Relaxed point defects in C3Si2Be (P63/mmc)

Each is one defect in a periodic cell, named by the atoms that it adds and removes. Nearby atoms may have rearranged, and its site needn't be the most stable one. Unless it was free, the lattice is the bulk crystal's, which may come from another functional.

One Si vacancy (Be18C54Si35, net moment 0.9 μB), relaxed in r2SCAN:
107
Lattice="-9.3198 0 0 4.6599 -8.0712 0 0 0 13.2126" pbc="T T T"
C -2.904 -5.264 0.722
C 2.904 -5.264 0.722
C 0 -0.234 0.722
C 0 -5.379 0.802
C -4.66 -2.685 0.814
C -1.552 -2.691 0.802
C 1.552 -2.691 0.802
C -6.208 -0.003 0.814
C -3.112 -0.003 0.814
Si -1.561 -6.29 1.48
Si 1.561 -6.29 1.48
Si -6.199 -3.588 1.48
Si -3.121 -3.588 1.48
Si 0 -3.587 1.474
Si -7.76 -0.884 1.48
Si -4.66 -0.897 1.485
Si -1.56 -0.884 1.48
Be -4.66 -7.945 3.128
Be -6.104 -5.444 3.128
Be -3.216 -5.444 3.128
Be -1.558 -8.069 3.313
Be 1.558 -8.069 3.313
C -1.56 -6.277 3.295
C 1.56 -6.277 3.295
Be 0 -5.387 3.294
C -6.211 -3.593 3.295
C -3.109 -3.593 3.295
C 0 -3.587 3.298
Be -7.761 -2.687 3.294
Be -4.66 -2.696 3.313
Be -1.559 -2.687 3.294
C -7.77 -0.892 3.295
C -4.66 -0.897 3.309
C -1.549 -0.892 3.295
C -4.66 -6.278 3.378
Si -4.66 -6.278 5.146
Si -1.579 -6.264 5.122
Si 1.579 -6.264 5.122
Si -6.212 -3.616 5.122
Si -3.108 -3.616 5.122
Si 0 -3.587 5.126
Si -7.791 -0.881 5.122
Si -4.66 -0.897 5.133
Si -1.529 -0.881 5.122
C -1.559 -8.068 5.791
C 1.559 -8.068 5.791
C 0 -5.383 5.787
C -7.764 -2.689 5.787
C -4.66 -2.697 5.791
C -1.555 -2.689 5.787
C -3.107 -5.381 5.852
C 3.107 -5.381 5.852
C 0 0 5.852
C -1.556 -8.07 7.415
C 1.556 -8.07 7.415
C 0 -5.381 7.411
C -4.66 -2.694 7.415
C -1.554 -2.69 7.411
C 1.554 -2.69 7.411
C -3.102 -5.378 7.457
C 3.102 -5.378 7.457
C 0 -0.006 7.457
Si -3.106 -7.175 8.104
Si 0 -7.175 8.076
Si 3.106 -7.175 8.104
Si -4.66 -4.483 8.104
Si -1.549 -4.482 8.083
Si 1.549 -4.482 8.083
Si -6.212 -1.793 8.076
Si -3.108 -1.793 8.076
Si 0 -1.798 8.083
Be -1.555 -8.07 9.92
Be 1.555 -8.07 9.92
C -3.106 -7.175 9.939
C 0 -7.174 9.911
C 3.106 -7.175 9.939
Be -3.106 -5.38 9.917
Be 0 -5.385 9.908
Be 3.106 -5.38 9.917
C -4.66 -4.483 9.939
C -1.542 -4.478 9.917
C 1.542 -4.478 9.917
Be -7.763 -2.688 9.908
Be -4.66 -2.692 9.92
Be -1.557 -2.688 9.908
C -6.214 -1.794 9.911
C -3.106 -1.794 9.911
C 0 -1.806 9.917
Be 0 -0.001 9.917
Si 0 -7.178 11.742
Si -1.54 -4.476 11.735
Si 1.54 -4.476 11.735
Si -6.21 -1.792 11.742
Si -3.11 -1.792 11.742
Si 0 -1.809 11.735
Si -3.101 -7.178 11.771
Si 3.101 -7.178 11.771
Si -4.66 -4.478 11.771
C 0 -5.387 12.421
C -7.761 -2.687 12.421
C -4.66 -2.685 12.408
C -1.559 -2.687 12.421
C -6.208 -0.003 12.408
C -3.112 -0.003 12.408
C -4.66 -8.065 12.456
C -6.208 -5.384 12.456
C -3.112 -5.384 12.456
